Relaxed structures from a DFT study of B on Se's site in Ge4Se3S (P-1)

They can include metastable forms and reference structures, such as a clean host or a free molecule. Learned potentials proposed many of the starting structures, and made any amorphous part.

A periodic cell (BGe32S8Se23, charge -3), relaxed in r2SCAN+rVV10:
64
Lattice="-11.7588 0.0165 -0.0215 3.5389 -2.9523 -10.8487 -3.7098 -11.5476 0.0072" pbc="T T T"
Ge -0.957 -10.163 -10.827
Ge -5.875 -13.442 -9.553
Ge -11.708 -13.111 -9.575
Ge -7.02 -7.672 -9.569
Ge -9.61 -10.644 -9.523
Ge -1.116 -7.681 -9.466
Ge -4.559 -4.794 -9.466
Ge -3.398 -10.543 -9.387
Ge 1.35 -4.73 -9.446
Se -8.387 -13.81 -9.269
Se -5.948 -10.919 -9.3
Se -9.497 -8.004 -9.268
Se -2.511 -13.766 -9.237
B 0.078 -11.042 -9.235
Se -7.063 -5.142 -9.246
Se -1.179 -5.1 -9.248
Se -3.583 -8.04 -9.142
Ge -12.172 -10.642 -7.248
S -8.838 -10.948 -7.117
S -2.911 -10.919 -7.085
Se -6.59 -8.022 -7.058
S -9.964 -5.092 -7.098
S -4.098 -5.102 -7.08
Se -0.658 -8.051 -7.032
Se -7.622 -2.209 -7.042
Se -1.765 -2.207 -7.03
Ge -2.92 -13.3 -6.776
Ge -6.479 -10.574 -6.824
Ge -9.934 -7.534 -6.795
Ge -1.701 -4.753 -6.764
Ge -7.581 -4.724 -6.759
Ge -8.821 -13.325 -6.739
Ge -4.133 -7.488 -6.54
Ge -12.717 -12.662 -4.243
Ge -10.234 -9.712 -4.193
Ge -7.82 -6.909 -4.196
Ge -5.422 -4.072 -4.214
Ge -3.118 -1.198 -4.169
Ge 0.409 -3.928 -4.116
Ge -4.413 -9.658 -4.045
Ge -2.103 -6.884 -4.037
Se -10.212 -12.254 -3.869
Se -4.338 -12.245 -3.85
Se -11.291 -6.45 -3.884
Se -5.354 -6.533 -3.86
S -7.834 -9.341 -3.812
S -2.028 -9.29 -3.769
S -3.042 -3.612 -3.802
S -8.958 -3.533 -3.835
Se -10.791 -9.299 -1.692
Se -8.328 -6.447 -1.69
Se -5.954 -3.616 -1.706
Se -11.833 -3.502 -1.66
Se -3.603 -0.715 -1.669
Se -9.478 -0.609 -1.709
Se -4.887 -9.447 -1.562
Se -2.365 -6.45 -1.546
Ge -8.463 -3.944 -1.469
Ge -7.38 -9.704 -1.435
Ge -13.3 -9.635 -1.415
Ge -10.883 -6.772 -1.35
Ge -2.578 -3.965 -1.397
Ge -6.082 -1.109 -1.373
Ge -0.205 -0.94 -1.303

A periodic cell (BGe32S8Se23, charge -1), relaxed in r2SCAN+rVV10:
64
Lattice="-11.7588 0.0165 -0.0215 3.5389 -2.9523 -10.8487 -3.7098 -11.5476 0.0072" pbc="T T T"
Ge -5.935 -13.379 -9.581
Ge -6.969 -7.647 -9.598
Ge -1.191 -7.645 -9.609
Ge -11.802 -13.146 -9.451
Ge -3.479 -10.443 -9.537
Ge -4.564 -4.755 -9.485
Ge 1.36 -4.804 -9.455
Ge -9.595 -10.551 -9.416
Se -8.429 -13.766 -9.25
B 0.114 -11.069 -9.262
Se -6.033 -10.85 -9.289
Se -9.468 -8.064 -9.274
Se -7.083 -5.099 -9.284
Se -1.18 -5.081 -9.257
Se -2.451 -13.813 -9.24
Se -3.624 -7.981 -9.167
S -2.857 -10.919 -7.221
Ge -12.171 -10.669 -7.158
Se -0.65 -8.119 -7.159
S -8.883 -10.886 -7.081
Se -6.619 -7.949 -7.073
S -9.979 -5.149 -7.102
S -4.111 -5.027 -7.087
Se -1.739 -2.166 -7.07
Se -7.644 -2.22 -7.015
Ge -2.921 -13.272 -6.77
Ge -6.497 -10.505 -6.798
Ge -9.95 -7.582 -6.767
Ge -7.593 -4.781 -6.782
Ge -1.708 -4.716 -6.78
Ge -8.837 -13.303 -6.718
Ge -4.19 -7.387 -6.447
Ge -10.225 -9.725 -4.187
Ge -7.835 -6.941 -4.22
Ge -5.43 -4.017 -4.241
Ge -9.028 -1.138 -4.201
Ge 0.384 -3.946 -4.145
Ge -3.141 -1.151 -4.135
Ge -4.397 -9.624 -4.03
Ge -2.147 -6.921 -4.029
Se -10.216 -12.26 -3.85
Se -11.361 -6.466 -3.873
Se -5.353 -6.513 -3.929
Se -4.354 -12.194 -3.826
S -7.809 -9.365 -3.809
S -2.016 -9.312 -3.763
S -8.988 -3.559 -3.831
S -3.054 -3.584 -3.809
Se -10.764 -9.339 -1.683
Se -8.299 -6.455 -1.717
Se -11.901 -3.552 -1.684
Se -5.974 -3.641 -1.723
Se -9.465 -0.656 -1.684
Se -3.581 -0.667 -1.645
Se -4.883 -9.362 -1.51
Se -2.438 -6.454 -1.504
Ge -8.48 -3.946 -1.459
Ge -13.284 -9.677 -1.404
Ge -7.416 -9.658 -1.417
Ge -10.824 -6.808 -1.362
Ge -2.659 -3.924 -1.414
Ge -6.077 -1.118 -1.357
Ge -0.206 -1.032 -1.315
Ge -4.418 -7.272 -0.076

A periodic cell (BGe32S8Se23, charge -1, atomic moments summing to 1.3 μB), relaxed in r2SCAN+rVV10:
64
Lattice="-11.7588 0.0165 -0.0215 3.5389 -2.9523 -10.8487 -3.7098 -11.5476 0.0072" pbc="T T T"
Ge -5.896 -13.41 -9.552
Ge -11.74 -13.185 -9.551
Ge -7.004 -7.643 -9.59
Ge -9.56 -10.586 -9.453
Ge -3.454 -10.456 -9.468
Ge -1.204 -7.676 -9.526
Ge -4.563 -4.77 -9.466
Ge 1.355 -4.791 -9.457
Se -2.478 -13.806 -9.259
B 0.145 -11.103 -9.258
Se -5.967 -10.871 -9.272
Se -9.506 -8.034 -9.291
Se -7.084 -5.11 -9.266
Se -8.395 -13.776 -9.238
Se -1.189 -5.133 -9.248
Se -3.639 -7.996 -9.144
Ge -0.441 -10.662 -7.267
S -2.887 -10.927 -7.169
S -8.881 -10.886 -7.11
Se -0.665 -8.096 -7.084
Se -6.643 -7.966 -7.062
S -9.982 -5.132 -7.106
S -4.129 -5.031 -7.069
Se -7.633 -2.191 -7.063
Se -1.73 -2.195 -7.053
Ge -2.901 -13.314 -6.8
Ge -6.498 -10.505 -6.778
Ge -9.934 -7.57 -6.793
Ge -7.601 -4.742 -6.772
Ge -1.725 -4.738 -6.756
Ge -8.839 -13.297 -6.714
Ge -4.224 -7.387 -6.405
Ge -12.741 -12.669 -4.19
Ge -10.222 -9.718 -4.185
Ge -7.847 -6.934 -4.231
Ge -5.433 -4.018 -4.234
Ge 0.383 -3.917 -4.134
Ge -3.13 -1.154 -4.138
Ge -4.39 -9.629 -4.042
Ge -2.139 -6.904 -4.032
Se -10.214 -12.265 -3.862
Se -5.371 -6.516 -3.912
Se -11.359 -6.444 -3.878
Se -4.345 -12.195 -3.835
S -7.818 -9.369 -3.824
S -2.009 -9.301 -3.769
S -3.053 -3.588 -3.813
S -8.98 -3.537 -3.843
Se -10.766 -9.327 -1.689
Se -8.317 -6.444 -1.722
Se -5.975 -3.638 -1.719
Se -11.888 -3.531 -1.668
Se -9.455 -0.642 -1.681
Se -3.587 -0.676 -1.644
Se -4.9 -9.375 -1.537
Se -2.435 -6.435 -1.522
Ge -8.485 -3.938 -1.471
Ge -13.279 -9.665 -1.412
Ge -7.424 -9.669 -1.427
Ge -10.846 -6.795 -1.378
Ge -2.647 -3.909 -1.41
Ge -6.083 -1.118 -1.371
Ge -0.196 -0.992 -1.311
Ge -4.422 -7.283 -0.06

A periodic cell (BGe32S8Se23, charge +1), relaxed in r2SCAN+rVV10:
64
Lattice="-11.7588 0.0165 -0.0215 3.5389 -2.9523 -10.8487 -3.7098 -11.5476 0.0072" pbc="T T T"
Ge -3.748 -10.299 -10.157
Ge -0.172 -13.224 -9.948
Ge -5.859 -13.403 -9.518
Ge -7.113 -7.684 -9.521
Ge 1.387 -4.978 -9.48
Se -2.509 -14.014 -9.367
Ge -1.133 -7.769 -9.433
Ge -4.532 -4.759 -9.44
Se -6.053 -10.858 -9.252
Se -7.085 -5.095 -9.291
Se -8.341 -13.77 -9.168
Se -9.614 -8.134 -9.165
Se -3.659 -7.962 -9.209
Se -1.138 -5.242 -9.225
Ge -9.965 -10.773 -9.035
B -12.043 -11.7 -8.403
S -2.008 -11.188 -7.756
Se -11.314 -13.465 -7.196
S -9.938 -5.097 -7.091
S -4.075 -5.119 -7.059
Se -1.61 -2.189 -7.052
Se -6.604 -7.905 -7.005
S -8.778 -10.928 -6.896
Se -0.643 -7.971 -6.925
Ge -7.603 -4.627 -6.876
Ge 1.005 -1.932 -6.914
Ge -6.41 -10.449 -6.753
Ge -8.777 -13.3 -6.665
Ge -9.896 -7.516 -6.707
Ge -4.076 -7.515 -6.688
Ge -1.67 -4.735 -6.729
Ge -12.006 -10.393 -6.408
Ge -7.909 -6.949 -4.175
Ge -3.065 -1.138 -4.168
Ge -4.315 -9.733 -4.07
Ge -2.045 -6.926 -4.091
Ge -11.326 -3.953 -4.136
Ge -5.471 -3.895 -4.125
Ge -8.955 -1.124 -4.136
Ge -10.203 -9.706 -4.042
Se -4.239 -12.256 -3.871
Se -10.154 -12.249 -3.774
S -7.801 -9.317 -3.772
S -1.963 -9.336 -3.753
Se -11.293 -6.497 -3.788
Se -5.421 -6.481 -3.85
S -8.932 -3.552 -3.791
S -3.07 -3.546 -3.802
Se -11.851 -3.579 -1.664
Se -3.528 -0.669 -1.658
Se -10.759 -9.338 -1.563
Se -4.882 -9.298 -1.558
Se -8.44 -6.398 -1.602
Se -2.521 -6.441 -1.572
Se -5.958 -3.57 -1.611
Se -9.412 -0.666 -1.631
Ge -13.274 -9.696 -1.379
Ge -7.405 -9.707 -1.399
Ge -5.002 -6.756 -1.36
Ge -2.616 -3.894 -1.426
Ge -8.495 -3.817 -1.411
Ge -10.959 -6.813 -1.263
Ge -0.151 -1.052 -1.34
Ge -6.019 -1.04 -1.277

A periodic cell (BGe32S8Se23, charge +3), relaxed in r2SCAN+rVV10:
64
Lattice="-11.7588 0.0165 -0.0215 3.5389 -2.9523 -10.8487 -3.7098 -11.5476 0.0072" pbc="T T T"
Ge -8.805 -10.587 -9.767
Ge -1.158 -7.618 -9.763
Ge -3.835 -10.385 -9.677
Ge -6.914 -7.579 -9.747
Ge -5.924 -13.262 -9.555
Ge -4.441 -4.789 -9.509
Ge 1.503 -4.796 -9.476
Ge -11.718 -12.964 -9.379
Se -9.374 -8.154 -9.411
Se -8.38 -13.817 -9.28
Se -3.671 -7.908 -9.272
Se -6.984 -5.075 -9.295
Se -1.056 -5.125 -9.254
Se -2.342 -13.773 -9.167
Se -6.274 -10.804 -8.888
B -11.2 -11.791 -7.56
S -9.496 -11.076 -7.355
S -3.127 -10.927 -7.187
Se -0.627 -8.192 -7.234
S -9.853 -5.4 -7.146
S -4.002 -5.044 -7.114
Se -1.711 -2.205 -7.085
Se -6.534 -7.766 -7.042
Ge -0.934 -10.54 -6.852
Ge -9.832 -7.835 -6.924
Se -7.525 -2.204 -6.924
Ge -8.7 -13.36 -6.773
Ge -7.497 -5.189 -6.793
Ge -1.612 -4.721 -6.772
Ge -2.959 -13.326 -6.718
Ge -3.982 -7.411 -6.736
Ge -6.448 -10.01 -5.76
Ge -10.29 -9.796 -4.238
Ge -2.104 -6.872 -4.156
Ge -11.297 -3.958 -4.184
Ge -5.428 -3.878 -4.155
Ge -8.948 -1.191 -4.196
Ge -7.938 -6.8 -4.128
Ge -3.113 -1.131 -4.093
Ge -4.378 -9.79 -4.003
S -7.875 -9.272 -3.851
S -2.08 -9.321 -3.898
Se -11.325 -6.521 -3.909
Se -5.421 -6.451 -3.867
Se -10.14 -12.294 -3.829
Se -4.288 -12.269 -3.832
S -8.913 -3.602 -3.808
S -3.04 -3.538 -3.811
Se -10.772 -9.376 -1.761
Se -2.528 -6.453 -1.659
Se -11.837 -3.584 -1.694
Se -9.407 -0.677 -1.715
Se -4.914 -9.326 -1.616
Se -8.409 -6.456 -1.633
Se -5.963 -3.567 -1.649
Se -3.51 -0.666 -1.601
Ge -13.296 -9.712 -1.483
Ge -10.904 -6.871 -1.455
Ge -7.403 -9.731 -1.369
Ge -5.02 -6.762 -1.381
Ge -8.5 -3.877 -1.435
Ge -2.602 -3.907 -1.429
Ge -0.137 -1.073 -1.315
Ge -6.031 -1.035 -1.304

A periodic cell (BGe32S8Se23, charge -2, atomic moments summing to 0.6 μB), relaxed in r2SCAN+rVV10:
64
Lattice="-11.7588 0.0165 -0.0215 3.5389 -2.9523 -10.8487 -3.7098 -11.5476 0.0072" pbc="T T T"
Ge -5.899 -13.422 -9.552
Ge -6.989 -7.658 -9.585
Ge -11.768 -13.13 -9.516
Ge -9.603 -10.583 -9.476
Ge -3.426 -10.512 -9.451
Ge -1.142 -7.663 -9.538
Ge -4.552 -4.779 -9.478
Ge 1.356 -4.767 -9.454
Se -8.405 -13.79 -9.261
Se -5.975 -10.893 -9.286
Se -9.479 -8.033 -9.27
Se -7.062 -5.121 -9.262
Se -2.484 -13.789 -9.237
B 0.097 -11.054 -9.234
Se -3.596 -8.02 -9.162
Se -1.178 -5.09 -9.247
Ge -12.15 -10.67 -7.19
S -8.855 -10.915 -7.105
S -2.865 -10.923 -7.145
Se -0.646 -8.096 -7.099
Se -6.601 -7.994 -7.068
S -9.976 -5.121 -7.1
S -4.102 -5.071 -7.085
Se -7.629 -2.218 -7.03
Se -1.741 -2.192 -7.035
Ge -2.906 -13.296 -6.769
Ge -6.483 -10.547 -6.808
Ge -9.938 -7.56 -6.777
Ge -7.59 -4.756 -6.768
Ge -1.704 -4.741 -6.766
Ge -8.825 -13.313 -6.736
Ge -4.154 -7.452 -6.515
Ge -12.72 -12.672 -4.218
Ge -10.222 -9.718 -4.187
Ge -7.825 -6.933 -4.2
Ge -5.413 -4.049 -4.234
Ge -3.116 -1.188 -4.158
Ge 0.401 -3.928 -4.127
Ge -4.398 -9.634 -4.026
Ge -2.133 -6.901 -4.024
Se -10.207 -12.258 -3.858
Se -11.336 -6.452 -3.875
Se -5.351 -6.527 -3.895
Se -4.339 -12.216 -3.834
S -7.814 -9.361 -3.805
S -2.015 -9.301 -3.756
S -3.033 -3.613 -3.803
S -8.967 -3.545 -3.835
Se -10.775 -9.324 -1.684
Se -8.305 -6.447 -1.698
Se -5.963 -3.638 -1.718
Se -11.862 -3.538 -1.663
Se -3.576 -0.69 -1.661
Se -9.459 -0.633 -1.692
Se -4.885 -9.406 -1.525
Se -2.401 -6.449 -1.516
Ge -8.47 -3.942 -1.466
Ge -13.289 -9.657 -1.4
Ge -7.401 -9.684 -1.416
Ge -10.843 -6.794 -1.361
Ge -2.617 -3.937 -1.395
Ge -6.065 -1.124 -1.367
Ge -0.193 -0.997 -1.311
Ge -4.452 -7.247 -0.053

A periodic cell (BGe32S8Se23, atomic moments summing to 0.6 μB), relaxed in r2SCAN+rVV10:
64
Lattice="-11.7588 0.0165 -0.0215 3.5389 -2.9523 -10.8487 -3.7098 -11.5476 0.0072" pbc="T T T"
Ge -0.291 -13.063 -9.999
Ge -7.058 -7.735 -9.58
Ge -1.108 -7.686 -9.552
Ge -5.844 -13.426 -9.544
Ge -4.531 -4.801 -9.461
Ge 1.335 -4.836 -9.487
Ge -3.388 -10.554 -9.433
Se -5.907 -10.88 -9.253
Se -7.082 -5.129 -9.316
Se -2.544 -13.864 -9.226
Se -8.338 -13.806 -9.203
Ge -9.517 -10.926 -9.17
Se -9.532 -8.245 -9.226
Se -3.603 -8.021 -9.222
Se -1.182 -5.161 -9.226
B -11.433 -11.707 -8.511
Se -11.202 -13.423 -7.209
S -2.956 -10.941 -7.074
Se -0.649 -8.099 -7.08
Se -6.561 -7.943 -7.059
S -9.953 -5.165 -7.141
S -4.097 -5.121 -7.076
Se -1.713 -2.208 -7.023
S -8.647 -10.973 -6.944
Ge -0.572 -10.623 -6.875
Ge -7.623 -4.641 -6.919
Ge -6.305 -10.492 -6.756
Ge -9.9 -7.627 -6.801
Ge -2.888 -13.336 -6.726
Ge -4.047 -7.525 -6.731
Ge -1.705 -4.748 -6.729
Ge -4.978 -1.813 -6.671
Ge -12.688 -12.649 -4.19
Ge -7.954 -6.898 -4.17
Ge -5.44 -3.882 -4.153
Ge -6.787 -12.656 -4.115
Ge -10.249 -9.711 -4.149
Ge -4.316 -9.714 -4.068
Ge -2.065 -6.92 -4.079
Ge 0.438 -3.957 -4.134
Se -5.429 -6.447 -3.886
Se -10.177 -12.251 -3.835
Se -4.268 -12.232 -3.786
S -7.851 -9.305 -3.8
Se -11.306 -6.489 -3.839
S -8.933 -3.539 -3.85
S -3.047 -3.529 -3.793
S -1.978 -9.323 -3.694
Se -8.376 -6.428 -1.671
Se -11.841 -3.577 -1.666
Se -5.975 -3.565 -1.651
Se -9.41 -0.653 -1.657
Se -10.758 -9.346 -1.628
Se -2.529 -6.415 -1.595
Se -3.558 -0.622 -1.635
Se -4.954 -9.235 -1.548
Ge -8.508 -3.888 -1.469
Ge -7.499 -9.638 -1.412
Ge -5.049 -6.678 -1.381
Ge -2.603 -3.881 -1.417
Ge -13.264 -9.696 -1.324
Ge -10.878 -6.816 -1.321
Ge -6.059 -1.033 -1.337
Ge -0.134 -1.046 -1.264

A periodic cell (BGe32S8Se23, charge +2, atomic moments summing to 0.6 μB), relaxed in r2SCAN+rVV10:
64
Lattice="-11.7588 0.0165 -0.0215 3.5389 -2.9523 -10.8487 -3.7098 -11.5476 0.0072" pbc="T T T"
Ge -8.799 -10.577 -9.766
Ge -6.865 -7.616 -9.666
Ge -5.912 -13.277 -9.557
Ge -1.087 -7.696 -9.645
Ge -11.688 -13.082 -9.459
Ge -3.716 -10.467 -9.492
Ge -4.43 -4.809 -9.5
Ge 1.481 -4.772 -9.474
Se -9.333 -8.137 -9.386
Se -8.359 -13.841 -9.298
Se -3.613 -7.96 -9.251
Se -1.057 -5.163 -9.261
Se -6.973 -5.108 -9.295
Se -2.367 -13.764 -9.172
Se -6.252 -10.83 -8.925
B -11.3 -11.771 -7.787
S -9.573 -11.081 -7.455
Se -0.595 -8.19 -7.164
S -3.129 -10.912 -7.108
S -9.85 -5.367 -7.149
S -3.978 -5.064 -7.115
Se -1.72 -2.218 -7.079
Se -6.49 -7.763 -6.997
Se -7.548 -2.231 -6.99
Ge -9.833 -7.803 -6.887
Ge -8.756 -13.323 -6.817
Ge -7.501 -5.096 -6.794
Ge -1.583 -4.734 -6.78
Ge -2.966 -13.317 -6.73
Ge -3.943 -7.43 -6.729
Ge -0.858 -10.603 -6.609
Ge -6.464 -10.013 -5.751
Ge -10.354 -9.786 -4.269
Ge -2.131 -6.857 -4.153
Ge -7.948 -6.787 -4.159
Ge -11.297 -3.948 -4.196
Ge -5.414 -3.885 -4.176
Ge -8.972 -1.153 -4.222
Ge -3.109 -1.14 -4.126
Ge -4.412 -9.769 -4
Se -10.165 -12.277 -3.867
S -7.898 -9.261 -3.894
Se -11.341 -6.513 -3.92
Se -5.427 -6.441 -3.855
Se -4.296 -12.246 -3.823
S -2.127 -9.282 -3.841
S -8.914 -3.58 -3.846
S -3.03 -3.54 -3.807
Se -10.806 -9.361 -1.781
Se -8.389 -6.458 -1.672
Se -11.819 -3.576 -1.698
Se -5.954 -3.569 -1.684
Se -9.413 -0.659 -1.707
Se -4.968 -9.321 -1.614
Se -2.513 -6.427 -1.644
Se -3.535 -0.648 -1.635
Ge -10.886 -6.85 -1.464
Ge -8.493 -3.89 -1.478
Ge -13.323 -9.7 -1.436
Ge -7.456 -9.71 -1.4
Ge -5.013 -6.748 -1.363
Ge -2.582 -3.887 -1.419
Ge -0.132 -1.068 -1.296
Ge -6.044 -1.038 -1.341

A periodic cell (BGe32S8Se23, charge -3), relaxed in r2SCAN+rVV10:
64
Lattice="-11.7588 0.0165 -0.0215 3.5389 -2.9523 -10.8487 -3.7098 -11.5476 0.0072" pbc="T T T"
Ge -11.76 -13.482 -9.573
Ge -6.979 -7.604 -9.559
Ge -5.9 -13.419 -9.51
Ge -9.279 -10.681 -9.503
Ge -1.091 -7.617 -9.478
Ge -3.408 -10.494 -9.402
Ge 1.378 -4.842 -9.431
Se -8.389 -13.682 -9.313
Se -7.169 -5.118 -9.321
Se -2.483 -13.86 -9.164
Se -0.039 -10.964 -9.205
Se -5.915 -10.873 -9.19
Se -9.458 -8.081 -9.234
Se -1.201 -5.128 -9.157
Se -3.574 -7.982 -9.142
S -8.842 -10.941 -7.068
S -9.903 -5.179 -7.053
Se -7.6 -2.236 -7.069
S -2.951 -10.931 -7.031
Se -0.62 -8.039 -6.99
Se -6.543 -7.935 -7.017
S -4.061 -5.125 -6.977
Se -1.767 -2.198 -7.008
Ge -7.491 -4.773 -6.829
Ge -5.077 -1.846 -6.813
Ge -12.331 -10.575 -6.698
Ge -6.488 -10.49 -6.709
Ge -9.85 -7.589 -6.746
Ge -2.933 -13.337 -6.624
Ge -4.021 -7.439 -6.602
Ge -1.759 -4.764 -6.645
Ge -5.361 -4.01 -4.25
Ge -10.239 -9.749 -4.118
Ge -4.332 -9.745 -4.137
Ge -2.011 -6.989 -4.129
Ge -7.889 -6.943 -4.12
Ge -11.301 -3.95 -4.084
Ge -3.151 -1.121 -4.073
Se -10.286 -12.279 -3.88
Se -4.36 -12.272 -3.817
S -7.824 -9.358 -3.809
S -1.977 -9.368 -3.768
Se -11.252 -6.522 -3.842
Se -5.368 -6.529 -3.796
S -8.95 -3.504 -3.75
S -3.028 -3.541 -3.756
Ge -9.187 -1.009 -3.652
Se -10.712 -9.423 -1.652
Se -5.981 -3.581 -1.71
B -9.611 -0.545 -1.651
Se -4.863 -9.373 -1.612
Se -8.343 -6.487 -1.622
Se -2.451 -6.449 -1.631
Se -11.822 -3.593 -1.623
Se -3.583 -0.664 -1.589
Ge -8.479 -3.909 -1.454
Ge -6.11 -1.068 -1.452
Ge -13.298 -10.005 -1.364
Ge -7.405 -9.679 -1.407
Ge -2.562 -3.919 -1.377
Ge -10.841 -6.914 -1.343
Ge -4.923 -6.857 -1.275
Ge 0.098 -0.976 -1.299
Ge -8.562 -1.409 -0.022

A periodic cell (BGe32S8Se23, charge -1), relaxed in r2SCAN+rVV10:
64
Lattice="-11.7588 0.0165 -0.0215 3.5389 -2.9523 -10.8487 -3.7098 -11.5476 0.0072" pbc="T T T"
Ge -11.733 -13.444 -9.667
Ge -5.809 -13.494 -9.503
Ge -9.302 -10.58 -9.527
Ge -3.431 -10.599 -9.468
Ge -6.918 -7.706 -9.544
Ge -1.067 -7.711 -9.499
Ge -4.464 -4.872 -9.388
Ge 1.39 -4.83 -9.449
Se -8.324 -13.886 -9.253
Se -2.478 -13.847 -9.234
Se -5.939 -10.968 -9.21
Se -0.06 -10.936 -9.228
Se -3.567 -8.074 -9.221
Se -9.425 -8.038 -9.223
Se -7.002 -5.169 -9.229
Se -1.136 -5.18 -9.195
S -8.859 -10.953 -7.117
S -2.968 -10.968 -7.075
S -9.924 -5.136 -7.07
Se -7.596 -2.232 -7.12
Se -0.634 -8.054 -6.99
Se -6.513 -8.029 -7.033
S -4.036 -5.205 -7.028
Se -1.707 -2.277 -6.996
Ge -7.536 -4.757 -6.751
Ge -8.82 -13.351 -6.748
Ge -12.347 -10.594 -6.747
Ge -6.486 -10.574 -6.722
Ge -9.869 -7.564 -6.697
Ge -3.986 -7.637 -6.715
Ge -1.644 -4.818 -6.707
Ge 0.823 -1.832 -6.74
Ge -10.188 -9.71 -4.18
Ge -4.308 -9.738 -4.068
Ge 0.335 -4.02 -4.138
Ge -5.554 -3.895 -4.056
Ge -2.014 -7.056 -4.021
Ge -7.937 -6.882 -4.007
Ge -3.153 -1.112 -4.04
Se -10.167 -12.274 -3.945
Ge -8.974 -1.109 -3.944
Se -4.34 -12.258 -3.768
S -7.806 -9.342 -3.825
Se -11.263 -6.542 -3.843
Se -5.41 -6.428 -3.793
S -9.051 -3.495 -3.766
S -3.17 -3.539 -3.718
S -1.964 -9.446 -3.598
B -9.537 -0.726 -1.956
Se -10.686 -9.454 -1.699
Se -11.876 -3.631 -1.698
Se -4.911 -9.311 -1.62
Se -2.456 -6.463 -1.58
Se -8.33 -6.44 -1.593
Se -6.221 -3.406 -1.61
Ge -8.738 -2.732 -1.559
Se -3.563 -0.619 -1.589
Ge -7.465 -9.579 -1.432
Ge -2.63 -3.928 -1.365
Ge 0.152 -1.113 -1.377
Ge -6.064 -0.898 -1.432
Ge -13.122 -10.21 -1.294
Ge -10.734 -6.907 -1.324
Ge -4.977 -6.806 -1.307

A periodic cell (BGe32S8Se23, charge -1, atomic moments summing to 1.2 μB), relaxed in r2SCAN+rVV10:
64
Lattice="-11.7588 0.0165 -0.0215 3.5389 -2.9523 -10.8487 -3.7098 -11.5476 0.0072" pbc="T T T"
Ge -11.738 -13.442 -9.691
Ge -5.803 -13.49 -9.512
Ge -9.315 -10.583 -9.515
Ge -3.43 -10.587 -9.463
Ge -6.922 -7.715 -9.534
Ge -1.074 -7.688 -9.513
Ge 1.385 -4.822 -9.461
Ge -4.461 -4.863 -9.402
Se -8.313 -13.878 -9.248
Se -2.468 -13.84 -9.241
Se -5.937 -10.961 -9.203
Se -0.07 -10.937 -9.249
Se -9.438 -8.052 -9.227
Se -3.573 -8.059 -9.214
Se -6.989 -5.18 -9.221
Se -1.141 -5.16 -9.202
Se -7.603 -2.23 -7.152
S -2.963 -10.956 -7.065
S -8.87 -10.939 -7.115
S -9.932 -5.144 -7.089
Se -6.517 -8.025 -7.021
Se -0.639 -8.04 -7.008
S -4.033 -5.187 -7.04
Se -1.706 -2.263 -7.008
Ge -2.88 -13.362 -6.713
Ge -8.827 -13.341 -6.743
Ge -12.341 -10.59 -6.748
Ge -6.49 -10.565 -6.717
Ge -9.879 -7.567 -6.717
Ge -3.991 -7.616 -6.709
Ge -1.64 -4.802 -6.708
Ge -7.551 -4.75 -6.741
Ge -4.268 -9.762 -4.105
Ge -10.227 -9.707 -4.146
Ge 0.368 -3.985 -4.113
Ge -3.149 -1.127 -4.053
Ge -12.794 -12.567 -3.957
Ge -1.988 -7.051 -4.045
Ge -7.966 -6.855 -3.983
Ge -5.554 -3.889 -4.042
Se -10.208 -12.251 -3.933
Se -4.316 -12.295 -3.808
S -7.847 -9.321 -3.815
Se -11.246 -6.526 -3.819
Se -5.429 -6.431 -3.808
S -9.05 -3.464 -3.817
S -3.154 -3.553 -3.732
S -1.929 -9.443 -3.616
B -9.482 -0.807 -1.878
Se -4.894 -9.321 -1.653
Se -10.691 -9.443 -1.629
Se -2.466 -6.457 -1.598
Se -8.338 -6.441 -1.562
Se -11.858 -3.614 -1.635
Se -6.178 -3.431 -1.608
Se -3.552 -0.631 -1.611
Ge -8.79 -2.88 -1.488
Ge -7.437 -9.604 -1.44
Ge -2.642 -3.926 -1.38
Ge 0.189 -1.124 -1.397
Ge -6.074 -0.934 -1.429
Ge -13.052 -10.303 -1.306
Ge -10.748 -6.884 -1.297
Ge -4.984 -6.815 -1.331

A periodic cell (BGe32S8Se23, charge +1), relaxed in r2SCAN+rVV10:
64
Lattice="-11.7588 0.0165 -0.0215 3.5389 -2.9523 -10.8487 -3.7098 -11.5476 0.0072" pbc="T T T"
Ge -11.726 -13.404 -9.581
Ge -1.022 -7.577 -9.564
Ge -5.833 -13.428 -9.535
Ge -9.265 -10.561 -9.458
Ge -3.411 -10.607 -9.504
Ge -6.966 -7.683 -9.512
Ge -4.482 -4.769 -9.409
Ge 1.357 -4.753 -9.433
Se -8.354 -13.795 -9.281
Se -5.932 -10.902 -9.261
Se -0.034 -10.893 -9.286
Se -7.022 -5.139 -9.273
Se -2.468 -13.783 -9.247
Se -9.433 -8.029 -9.198
Se -3.53 -8.038 -9.24
Se -1.187 -5.062 -9.232
S -8.814 -10.959 -7.085
S -2.943 -10.869 -7.131
Se -0.657 -7.91 -7.055
S -9.941 -5.073 -7.06
Se -6.536 -7.961 -7.023
S -4.09 -5.106 -7.041
Se -7.585 -2.196 -7.041
Se -1.716 -2.173 -7.013
Ge -8.757 -13.363 -6.759
Ge -2.89 -13.27 -6.752
Ge -6.431 -10.542 -6.757
Ge -0.555 -10.456 -6.82
Ge -7.576 -4.715 -6.77
Ge -9.908 -7.489 -6.687
Ge -1.672 -4.72 -6.732
Ge -4.061 -7.492 -6.646
Ge -12.597 -12.349 -4.529
Ge -10.15 -9.709 -4.187
Ge -4.327 -9.733 -4.154
Ge -7.899 -6.909 -4.142
Ge -2.032 -6.855 -4.105
Ge -5.484 -3.997 -4.149
Ge -3.004 -1.206 -4.053
Se -10.11 -12.243 -3.917
S -2.008 -9.288 -3.919
Se -5.38 -6.537 -3.88
Ge 0.26 -3.807 -3.925
S -7.792 -9.31 -3.811
Se -11.276 -6.399 -3.838
S -3.069 -3.583 -3.776
Se -4.026 -12.251 -3.679
S -9.355 -2.679 -3.166
B -10.175 -1.077 -2.54
Ge -13.333 -10.42 -1.847
Se -10.838 -9.495 -1.759
Se -4.87 -9.386 -1.666
Se -8.393 -6.516 -1.622
Se -2.491 -6.49 -1.616
Se -5.941 -3.632 -1.643
Se -3.572 -0.706 -1.612
Se -11.999 -3.662 -1.493
Ge -7.392 -9.7 -1.425
Ge -10.935 -6.961 -1.357
Ge -4.98 -6.881 -1.358
Ge -6.091 -1.09 -1.408
Ge -2.745 -3.973 -1.341
Ge -11.683 -1.197 -0.996
Ge -8.249 -4.186 -0.668
